Relaxed structures from a DFT study of the gas-phase reaction MoOCl4 + Si(OH)2(OSiH3)2 → Mo(OSi(OH)(OSiH3)2)(OH)Cl4; second reactant: a molecular model of a geminal silanol, surface modeled: silica

They can include metastable forms and fragments. Learned potentials proposed many of the starting structures.

A free molecule (4 Cl, 8 H, 1 Mo, 5 O and 3 Si atoms, singlet), relaxed in ωB97X-D3(BJ):
21
pbc="F F F"
Mo 1.392 1.776 -0.119
Cl 3.286 0.526 -0.308
Cl 1.182 0.813 2.083
Cl 1.746 2.586 -2.188
Cl 2.774 3.321 0.967
O 0.102 3.004 0.305
H 0.268 3.814 0.811
O 0.268 0.476 -0.573
Si -0.443 -1.003 -0.111
O 0.724 -1.926 0.517
H 1.235 -1.538 1.24
O -1.665 -0.624 0.841
Si -2.202 0.187 2.174
H -3.662 -0.056 2.252
H -1.541 -0.337 3.39
H -1.944 1.637 2.015
O -0.965 -1.676 -1.467
Si -0.281 -2.558 -2.689
H -1.182 -2.46 -3.86
H 1.05 -1.991 -3.017
H -0.143 -3.971 -2.265
